Relaxed crystal structures

Th2IrSi3 (Imm2), relaxed in r2SCAN:
{"group": "Imm2", "cell": {"a": 4.13, "b": 4.227, "c": 14.2}, "sites": [["Th", "2a", 0, 0, 0], ["Th", "2b", 0, 0.5, 0.2509], ["Ir", "2a", 0, 0, 0.5873], ["Si", "2a", 0, 0, 0.4212], ["Si", "2b", 0, 0.5, 0.6676], ["Si", "2b", 0, 0.5, 0.8354]]}

ThIrSi (P-6m2), relaxed in r2SCAN:
{"group": "P-6m2", "cell": {"a": 4.198, "c": 4.116}, "sites": [["Th", "1a", 0, 0, 0], ["Ir", "1d", "1/3", "2/3", 0.5], ["Si", "1f", "2/3", "1/3", 0.5]]}

ThIrSi (P-6m2), relaxed in r2SCAN:
{"group": "P-6m2", "cell": {"a": 4.201, "c": 8.191}, "sites": [["Th", "1a", 0, 0, 0], ["Th", "1b", 0, 0, 0.5], ["Ir", "2h", "1/3", "2/3", 0.2339], ["Si", "2i", "2/3", "1/3", 0.2624]]}

ThRhSi (P-6m2), relaxed in r2SCAN:
{"group": "P-6m2", "cell": {"a": 4.276, "c": 7.767}, "sites": [["Th", "1a", 0, 0, 0], ["Th", "1b", 0, 0, 0.5], ["Rh", "2h", "1/3", "2/3", 0.224], ["Si", "2i", "2/3", "1/3", 0.2661]]}

ThIrSi (P63/mmc), relaxed in PBEsol:
{"group": "P6_3/mmc", "cell": {"a": 4.198, "c": 7.938}, "sites": [["Th", "2a", 0, 0, 0], ["Ir", "2c", "1/3", "2/3", 0.25], ["Si", "2d", "1/3", "2/3", 0.75]]}

ThIrSi (P63/mmc), relaxed in r2SCAN:
{"group": "P6_3/mmc", "cell": {"a": 4.198, "c": 8.193}, "sites": [["Th", "2a", 0, 0, 0], ["Ir", "2c", "1/3", "2/3", 0.25], ["Si", "2d", "1/3", "2/3", 0.75]]}

ThRhSi (P63/mmc), relaxed in r2SCAN:
{"group": "P6_3/mmc", "cell": {"a": 4.202, "c": 8.13}, "sites": [["Th", "2a", 0, 0, 0], ["Rh", "2c", "1/3", "2/3", 0.25], ["Si", "2d", "1/3", "2/3", 0.75]]}

ThCoSi (P63/mmc), relaxed in r2SCAN:
{"group": "P6_3/mmc", "cell": {"a": 4.044, "c": 8.159}, "sites": [["Th", "2a", 0, 0, 0], ["Co", "2c", "1/3", "2/3", 0.25], ["Si", "2d", "1/3", "2/3", 0.75]]}

ThPtSi (P63/mmc), relaxed in r2SCAN:
{"group": "P6_3/mmc", "cell": {"a": 4.261, "c": 8.132}, "sites": [["Th", "2a", 0, 0, 0], ["Pt", "2c", "1/3", "2/3", 0.25], ["Si", "2d", "1/3", "2/3", 0.75]]}

ThPtSi (P63mc), relaxed in PBEsol:
{"group": "P6_3mc", "cell": {"a": 4.24, "c": 7.978}, "sites": [["Th", "2a", 0, 0, 0], ["Pt", "2b", "1/3", "2/3", 0.2336], ["Si", "2b", "1/3", "2/3", 0.7617]]}
